Relaxed structures: Pm-3m ScAl3(111) on R-3m B13C2(0001)

1 cell of ScAl3(111) on 1 of B13C2(0001), with [01-1] along [11-20]; the film is strained by −2.2% and −2.2% in the plane and +1.1% along its normal. The learned potential PET-MAD placed the film on the substrate, for up to three pairs of terminations. DFT then relaxed up to 6 Å on each side of the interface, with the rest of the substrate held and the rest of the film rigid, and the same atoms of each slab alone.

The interface (15 Al, 39 B, 6 C and 5 Sc atoms), relaxed in r2SCAN+rVV10:
65
Lattice="5.6441 0 0 -2.822 4.8879 0 0 0 35.84" pbc="T T F"
B -1.826 4.305 6.716
B -1.056 2.873 7.18
B 0.608 2.909 7.241
B -0.195 4.368 7.175
C 5.623 0.011 7.7
B -0.121 1.576 8.053
B 1.394 4.205 8.056
B -1.551 4.153 8.421
B 1.381 2.46 8.685
B 2.794 0.115 8.841
B 4.121 2.409 8.841
C 2.718 1.69 9.084
B -0.035 2.196 9.804
B 0.902 3.821 9.805
B -0.895 3.775 9.907
B 2.723 1.7 10.527
B 0 1.031 11.152
B -1.929 4.372 11.152
B 1.929 4.372 11.152
C 2.822 1.629 11.944
B 1.454 0.84 12.22
B 4.19 0.84 12.22
B 2.822 3.209 12.22
B 0 1.679 12.821
B -1.368 4.048 12.821
B 1.368 4.048 12.821
C 0 3.259 13.097
B 0.902 0.524 13.895
B 4.732 0.526 13.893
B 2.819 3.845 13.895
B -0.003 3.261 14.518
B 1.899 1.1 15.202
B 3.742 1.098 15.203
B 2.819 2.693 15.202
C -0.003 3.26 15.968
B -1.366 2.471 16.27
B 1.361 2.473 16.268
B -0.001 4.835 16.27
B 1.336 0.774 16.884
B 4.303 0.774 16.884
B 2.819 3.344 16.884
C 5.642 0.001 17.162
B 2.819 0.591 17.9
B 1.915 2.153 17.9
B 3.72 2.151 17.9
Al 1.338 0.785 19.545
Sc -0.008 3.264 19.464
Al 2.812 3.338 19.544
Al 4.277 0.79 19.559
Al -0.019 1.658 21.902
Al -1.411 4.074 21.904
Al 1.377 4.077 21.901
Sc 2.804 1.641 22.018
Al 2.796 0.019 24.32
Sc 5.618 0.016 24.318
Al 1.383 2.46 24.316
Al 4.204 2.459 24.322
Sc -0.029 3.277 26.649
Al 1.375 0.828 26.713
Al 4.213 0.828 26.714
Al 2.794 3.286 26.715
Sc 2.791 1.649 29.039
Al -0.03 1.63 29.144
Al -1.454 4.1 29.144
Al 1.394 4.101 29.145

The strained slab of Pm-3m ScAl3(111) alone (15 Al and 5 Sc atoms), relaxed in r2SCAN+rVV10:
20
Lattice="5.6441 0 0 -2.822 4.8879 0 0 0 23.04" pbc="T T F"
Al 1.406 0.799 6.637
Al 4.251 0.811 6.621
Al 2.839 3.281 6.637
Sc 0.008 3.261 6.823
Al 0.013 1.612 9.115
Al -1.419 4.085 9.118
Al 1.438 4.081 9.115
Sc 2.836 1.628 9.173
Sc 0.004 0.004 11.52
Al 2.827 0.007 11.522
Al -1.41 2.447 11.524
Al 1.413 2.448 11.518
Al 1.405 0.816 13.915
Al 4.243 0.816 13.916
Sc 0.001 3.265 13.851
Al 2.824 3.273 13.917
Sc 2.821 1.637 16.241
Al 0 1.618 16.346
Al -1.424 4.088 16.346
Al 1.424 4.089 16.347

The interface (15 Al, 39 B, 6 C and 5 Sc atoms), relaxed in r2SCAN+rVV10:
65
Lattice="5.6441 0 0 -2.822 4.8879 0 0 0 35.84" pbc="T T F"
B -0.815 2.797 6.798
B 0.816 2.796 6.797
B 0.001 4.207 6.809
C -0.001 0.007 7.596
B 0.001 1.542 7.704
B -1.491 4.125 7.71
B 1.492 4.125 7.708
B 2.821 0.084 8.349
B 1.478 2.41 8.336
B 4.166 2.413 8.337
C 2.823 1.639 8.663
B 0 2.2 9.393
B -0.918 3.792 9.395
B 0.917 3.79 9.396
B 2.822 1.654 10.105
B 0 1.054 10.714
B -1.91 4.363 10.713
B 1.911 4.362 10.716
C 2.822 1.629 11.521
B 1.454 0.84 11.797
B 4.19 0.84 11.797
B 2.822 3.209 11.797
B 0 1.679 12.398
B -1.368 4.048 12.398
B 1.368 4.048 12.398
C 0 3.259 12.674
B 0.908 0.517 13.478
B 4.736 0.518 13.478
B 2.822 3.846 13.452
B 0.001 3.331 14.093
B 2.822 2.664 14.706
B 1.893 1.116 14.786
B 3.753 1.117 14.786
C 0.001 3.331 15.549
B -1.349 2.503 15.79
B 1.351 2.504 15.794
B 2.826 0.003 15.926
B 2.825 3.416 16.257
B 1.344 0.846 16.502
B 4.308 0.848 16.5
C 0.005 0.031 16.844
B 2.831 0.77 17.522
B 1.924 2.268 17.47
B 3.724 2.273 17.464
B 2.822 3.725 17.963
Sc -0.014 0.854 19.06
Al 1.385 3.244 19.527
Al -1.394 3.253 19.53
Al 2.812 0.709 19.685
Al 1.455 4.807 21.845
Sc 2.829 2.346 21.924
Al 0.009 2.35 21.86
Al -1.444 4.807 21.85
Al 1.424 1.528 24.262
Al 4.245 1.532 24.265
Sc 0.014 3.974 24.264
Al 2.835 3.971 24.267
Sc 0.011 0.714 26.595
Al 2.833 0.706 26.659
Al -1.392 3.163 26.659
Al 1.415 3.163 26.66
Sc 2.83 2.342 28.984
Al 0.009 2.358 29.09
Al -1.386 4.778 29.089
Al 1.407 4.78 29.089

The interface (15 Al, 39 B, 6 C and 5 Sc atoms), relaxed in r2SCAN+rVV10:
65
Lattice="5.6441 0 0 -2.822 4.8879 0 0 0 35.84" pbc="T T F"
C 2.825 4.881 6.8
B 0.002 1.476 7.119
B -1.534 4.137 7.112
B 1.543 4.139 7.121
B 2.824 0.022 7.576
C 2.826 1.62 7.593
B 1.439 2.423 7.58
B 4.212 2.425 7.574
B -0.001 2.237 8.632
B -0.881 3.76 8.63
B 0.88 3.76 8.631
B 2.814 1.642 9.063
B 0.001 1.02 9.863
B -1.933 4.378 9.86
B 1.938 4.378 9.861
C 2.821 1.63 10.53
B 1.454 0.84 10.905
B 4.19 0.84 10.905
B 2.822 3.209 10.905
B 0 1.679 11.505
B -1.368 4.048 11.505
B 1.368 4.048 11.505
C 0 3.259 11.781
B 0.893 0.515 12.574
B 4.751 0.515 12.574
B 2.822 3.857 12.574
B 0 3.259 13.218
B 1.913 1.11 13.861
B 3.751 1.097 13.902
B 2.81 2.683 13.873
C -0.039 3.275 14.661
B -1.395 2.452 14.945
B 1.338 2.492 14.918
B 0.007 4.863 14.92
B 1.344 0.826 15.524
B 2.784 3.313 15.544
B 4.289 0.776 15.652
C -2.798 4.873 16.023
B 2.74 0.635 16.592
B 1.83 2.22 16.591
B 3.632 2.173 16.609
B -1.753 4.484 17.049
B 0.744 2.827 17.85
B -1.047 2.868 17.813
B -0.194 4.361 17.837
Sc 2.621 1.751 19.027
Al -0.184 1.693 19.512
Al 1.272 4.202 19.513
Al -1.604 4.185 19.605
Al 1.263 0.934 21.823
Al 4.045 0.925 21.802
Al 2.644 3.325 21.829
Sc -0.167 3.356 21.986
Al 2.657 0.092 24.257
Sc 5.479 0.095 24.254
Al 1.244 2.541 24.256
Al 4.067 2.538 24.252
Al -0.167 1.715 26.649
Sc 2.654 1.723 26.585
Al 1.252 4.172 26.649
Al -1.586 4.172 26.65
Sc -0.17 3.351 28.974
Al 1.229 0.901 29.079
Al 4.08 0.899 29.079
Al 2.653 3.367 29.081
